Relaxed structures: P63/mmc Tc(0001) on Pnma Li3PO4(100)

14 cells of Tc(0001) on 3 of Li3PO4(100), with [1-100] along [001]; the film is strained by +3.0% and −4.9% in the plane and +1.1% along its normal. The learned potential PET-MAD placed the film on the substrate, for up to three pairs of terminations. DFT then relaxed up to 6 Å on each side of the interface, with the rest of the substrate held and the rest of the film rigid, and the same atoms of each slab alone.

The interface (Li72O96P24Tc84), relaxed in r2SCAN+rVV10:
276
Lattice="4.8759 0 0 0 18.1908 0 0 0 46.08" pbc="T T F"
O 1.004 0.243 6.973
O 0.999 2.786 6.975
O 1.004 6.307 6.973
O 0.999 8.85 6.975
O 1.004 12.371 6.973
O 0.999 14.913 6.975
Li 4.004 0.057 7.056
Li 3.999 2.977 7.051
Li 4.004 6.121 7.056
Li 3.999 9.041 7.051
Li 4.004 12.184 7.056
Li 3.999 15.104 7.051
P 1.502 1.515 7.673
O 3.059 1.518 7.672
P 1.502 7.579 7.673
O 3.059 7.581 7.672
P 1.502 13.642 7.673
O 3.059 13.645 7.672
Li 1.049 4.547 7.77
Li 1.049 10.61 7.77
Li 1.049 16.674 7.77
O 3.853 4.549 8.057
O 3.853 10.613 8.057
O 3.853 16.676 8.057
O 1.022 1.513 9.15
O 1.022 7.577 9.15
O 1.022 13.64 9.15
Li 3.877 1.516 9.425
Li 3.877 7.58 9.425
Li 3.877 13.644 9.425
O 1.819 4.545 9.538
P 3.359 4.548 9.522
O 1.819 10.609 9.538
P 3.359 10.611 9.522
O 1.819 16.672 9.538
P 3.359 16.675 9.522
O 3.878 3.289 10.245
O 3.874 5.809 10.245
O 3.878 9.352 10.245
O 3.874 11.873 10.245
O 3.878 15.416 10.245
O 3.874 17.936 10.245
Li 0.958 3.033 10.302
Li 0.958 6.059 10.302
Li 0.958 9.097 10.302
Li 0.958 12.122 10.302
Li 0.958 15.16 10.302
Li 0.958 18.186 10.302
Li 3.391 0.008 12.076
O 1.435 0.257 12.142
O 1.435 2.775 12.142
Li 3.391 3.024 12.076
Li 3.391 6.072 12.076
O 1.435 6.32 12.142
O 1.435 8.839 12.142
Li 3.391 9.087 12.076
Li 3.391 12.135 12.076
O 1.435 12.384 12.142
O 1.435 14.902 12.142
Li 3.391 15.151 12.076
P 0.927 1.516 12.875
O 4.26 1.516 12.861
P 0.927 7.58 12.875
O 4.26 7.58 12.861
P 0.927 13.643 12.875
O 4.26 13.643 12.861
Li 1.447 4.548 12.994
Li 1.447 10.611 12.994
Li 1.447 16.675 12.994
O 3.444 4.548 13.253
O 3.444 10.611 13.253
O 3.444 16.675 13.253
O 1.432 1.516 14.328
O 1.432 7.58 14.328
O 1.432 13.643 14.328
Li 3.429 1.516 14.586
Li 3.429 7.58 14.586
Li 3.429 13.643 14.586
O 0.616 4.548 14.719
P 3.949 4.548 14.705
O 0.616 10.611 14.719
P 3.949 10.611 14.705
O 0.616 16.675 14.719
P 3.949 16.675 14.705
O 3.441 3.288 15.438
O 3.441 5.807 15.438
O 3.441 9.352 15.438
O 3.441 11.871 15.438
O 3.441 15.416 15.438
O 3.441 17.934 15.438
Li 1.485 3.04 15.504
Li 1.485 6.055 15.504
Li 1.485 9.103 15.504
Li 1.485 12.119 15.504
Li 1.485 15.167 15.504
Li 1.485 18.183 15.504
Li 3.923 0.008 17.279
O 1.004 0.257 17.345
O 1.004 2.775 17.345
Li 3.923 3.024 17.279
Li 3.923 6.072 17.279
O 1.004 6.32 17.345
O 1.004 8.839 17.345
Li 3.923 9.087 17.279
Li 3.923 12.135 17.279
O 1.004 12.384 17.345
O 1.004 14.902 17.345
Li 3.923 15.151 17.279
P 1.511 1.516 18.078
O 3.054 1.516 18.063
P 1.511 7.58 18.078
O 3.054 7.58 18.063
P 1.511 13.643 18.078
O 3.054 13.643 18.063
Li 0.99 4.548 18.197
Li 0.99 10.611 18.197
Li 0.99 16.675 18.197
O 3.87 4.548 18.455
O 3.87 10.611 18.455
O 3.87 16.675 18.455
O 1.006 1.516 19.53
O 1.006 7.58 19.53
O 1.006 13.643 19.53
Li 3.885 1.516 19.788
Li 3.885 7.58 19.788
Li 3.885 13.643 19.788
O 1.822 4.548 19.922
P 3.365 4.548 19.908
O 1.822 10.611 19.922
P 3.365 10.611 19.908
O 1.822 16.675 19.922
P 3.365 16.675 19.908
O 3.872 3.288 20.641
O 3.872 5.807 20.641
O 3.872 9.352 20.641
O 3.872 11.871 20.641
O 3.872 15.416 20.641
O 3.872 17.934 20.641
Li 0.953 3.04 20.706
Li 0.953 6.055 20.706
Li 0.953 9.103 20.706
Li 0.953 12.119 20.706
Li 0.953 15.167 20.706
Li 0.953 18.183 20.706
O 1.431 0.213 22.515
O 1.433 2.74 22.525
Li 3.39 2.991 22.476
Li 3.42 6.072 22.524
Li 3.42 9.088 22.524
Li 3.389 12.167 22.476
O 1.432 12.419 22.525
O 1.43 14.945 22.515
Li 3.381 15.179 22.474
Li 3.381 18.17 22.474
O 1.439 6.317 22.557
O 1.439 8.843 22.557
P 0.918 1.474 23.245
O 4.25 1.474 23.228
P 0.917 13.685 23.245
O 4.25 13.684 23.228
P 0.955 7.58 23.308
Li 1.454 4.516 23.374
O 4.284 7.58 23.357
Li 1.453 10.643 23.375
Li 1.428 16.675 23.415
O 3.449 4.509 23.651
O 3.448 10.651 23.653
O 3.43 16.674 23.699
O 1.421 1.448 24.695
O 1.511 7.58 24.747
O 1.421 13.71 24.695
Li 3.454 1.426 24.98
Li 3.453 13.732 24.98
P 3.956 4.419 25.11
O 0.626 4.456 25.096
O 0.626 10.703 25.098
P 3.955 10.74 25.111
Li 3.516 7.579 25.166
O 0.593 16.674 25.164
P 3.924 16.674 25.159
Li 1.531 2.94 25.823
O 3.456 3.114 25.757
Li 1.53 5.974 25.827
Li 1.53 9.184 25.828
O 3.456 12.045 25.76
Li 1.53 12.219 25.824
O 3.411 5.628 25.909
O 3.41 9.531 25.91
Li 1.484 15.169 25.877
O 3.393 15.416 25.879
O 3.393 17.931 25.879
Li 1.483 18.179 25.877
Tc 3.237 15.343 28.236
Tc 3.237 17.998 28.236
Tc 3.22 2.447 28.283
Tc 3.174 5.052 28.287
Tc 3.175 10.097 28.286
Tc 3.22 12.703 28.282
Tc 0.78 1.123 28.38
Tc 0.755 3.722 28.407
Tc 0.756 11.431 28.406
Tc 0.781 14.032 28.379
Tc 0.79 16.673 28.356
Tc 0.72 6.308 28.469
Tc 3.155 7.575 28.466
Tc 0.72 8.845 28.469
Tc 2.37 16.67 30.335
Tc 2.368 1.074 30.367
Tc 4.766 2.372 30.426
Tc 2.337 3.672 30.389
Tc 4.715 4.969 30.447
Tc 4.716 10.185 30.447
Tc 2.337 11.478 30.388
Tc 4.768 12.781 30.425
Tc 2.368 14.076 30.366
Tc 4.772 15.374 30.387
Tc 4.772 17.97 30.388
Tc 2.313 6.256 30.465
Tc 4.746 7.577 30.529
Tc 2.314 8.894 30.465
Tc 0.809 1.072 32.687
Tc 3.236 2.366 32.708
Tc 0.809 3.669 32.704
Tc 3.236 4.964 32.73
Tc 0.798 6.268 32.732
Tc 3.228 7.576 32.731
Tc 0.799 8.885 32.732
Tc 3.236 10.188 32.73
Tc 0.809 11.484 32.704
Tc 3.236 12.785 32.707
Tc 0.809 14.081 32.687
Tc 3.234 15.378 32.693
Tc 0.808 16.672 32.682
Tc 3.234 17.964 32.693
Tc 2.337 1.079 34.851
Tc 4.776 2.379 34.851
Tc 2.337 3.678 34.851
Tc 4.776 4.977 34.851
Tc 2.337 6.277 34.851
Tc 4.776 7.576 34.851
Tc 2.337 8.875 34.851
Tc 4.776 10.175 34.851
Tc 2.337 11.474 34.851
Tc 4.776 12.774 34.851
Tc 2.337 14.073 34.851
Tc 4.776 15.372 34.851
Tc 2.337 16.672 34.851
Tc 4.776 17.971 34.851
Tc 0.775 1.081 37.073
Tc 3.213 2.38 37.073
Tc 0.775 3.679 37.073
Tc 3.213 4.979 37.073
Tc 0.775 6.278 37.073
Tc 3.213 7.577 37.073
Tc 0.775 8.877 37.073
Tc 3.213 10.176 37.073
Tc 0.775 11.475 37.073
Tc 3.213 12.775 37.073
Tc 0.775 14.074 37.073
Tc 3.213 15.373 37.073
Tc 0.775 16.673 37.073
Tc 3.213 17.972 37.073
Tc 2.315 1.076 39.202
Tc 4.753 2.376 39.202
Tc 2.315 3.675 39.202
Tc 4.753 4.974 39.202
Tc 2.315 6.274 39.202
Tc 4.753 7.573 39.202
Tc 2.315 8.872 39.202
Tc 4.753 10.172 39.202
Tc 2.315 11.471 39.202
Tc 4.753 12.77 39.202
Tc 2.315 14.07 39.202
Tc 4.753 15.369 39.202
Tc 2.315 16.668 39.202
Tc 4.753 17.968 39.202

The strained slab of P63/mmc Tc(0001) alone (Tc84), relaxed in r2SCAN+rVV10:
84
Lattice="4.8759 0 0 0 18.1908 0 0 0 24" pbc="T T F"
Tc 0.727 1.081 6.598
Tc 3.165 2.38 6.598
Tc 0.727 3.679 6.598
Tc 3.165 4.979 6.598
Tc 0.727 6.278 6.598
Tc 3.165 7.578 6.598
Tc 0.727 8.877 6.598
Tc 3.165 10.176 6.598
Tc 0.727 11.476 6.598
Tc 3.165 12.775 6.598
Tc 0.727 14.074 6.598
Tc 3.165 15.374 6.598
Tc 0.727 16.673 6.598
Tc 3.165 17.972 6.598
Tc 2.306 1.08 8.653
Tc 4.744 2.379 8.653
Tc 2.306 3.678 8.653
Tc 4.744 4.978 8.653
Tc 2.306 6.277 8.653
Tc 4.744 7.576 8.653
Tc 2.306 8.876 8.653
Tc 4.744 10.175 8.653
Tc 2.306 11.474 8.653
Tc 4.744 12.774 8.653
Tc 2.306 14.073 8.653
Tc 4.744 15.372 8.653
Tc 2.306 16.672 8.653
Tc 4.744 17.971 8.653
Tc 0.78 1.08 10.954
Tc 3.218 2.379 10.954
Tc 0.78 3.678 10.954
Tc 3.218 4.978 10.954
Tc 0.78 6.277 10.954
Tc 3.218 7.576 10.954
Tc 0.78 8.876 10.954
Tc 3.218 10.175 10.954
Tc 0.78 11.475 10.954
Tc 3.218 12.774 10.954
Tc 0.78 14.073 10.954
Tc 3.218 15.372 10.954
Tc 0.78 16.672 10.954
Tc 3.218 17.971 10.954
Tc 2.322 1.08 13.092
Tc 4.76 2.379 13.092
Tc 2.322 3.679 13.092
Tc 4.76 4.978 13.092
Tc 2.322 6.277 13.092
Tc 4.76 7.577 13.092
Tc 2.322 8.876 13.092
Tc 4.76 10.175 13.092
Tc 2.322 11.475 13.092
Tc 4.76 12.774 13.092
Tc 2.322 14.073 13.092
Tc 4.76 15.373 13.092
Tc 2.322 16.672 13.092
Tc 4.76 17.971 13.092
Tc 0.759 1.081 15.314
Tc 3.197 2.38 15.314
Tc 0.759 3.68 15.314
Tc 3.197 4.979 15.314
Tc 0.759 6.278 15.314
Tc 3.197 7.578 15.314
Tc 0.759 8.877 15.314
Tc 3.197 10.177 15.314
Tc 0.759 11.476 15.314
Tc 3.197 12.775 15.314
Tc 0.759 14.075 15.314
Tc 3.197 15.374 15.314
Tc 0.759 16.673 15.314
Tc 3.197 17.973 15.314
Tc 2.3 1.077 17.443
Tc 4.737 2.376 17.443
Tc 2.3 3.675 17.443
Tc 4.737 4.975 17.443
Tc 2.3 6.274 17.443
Tc 4.737 7.573 17.443
Tc 2.3 8.873 17.443
Tc 4.737 10.172 17.443
Tc 2.3 11.472 17.443
Tc 4.737 12.771 17.443
Tc 2.3 14.07 17.443
Tc 4.737 15.37 17.443
Tc 2.3 16.669 17.443
Tc 4.737 17.968 17.443
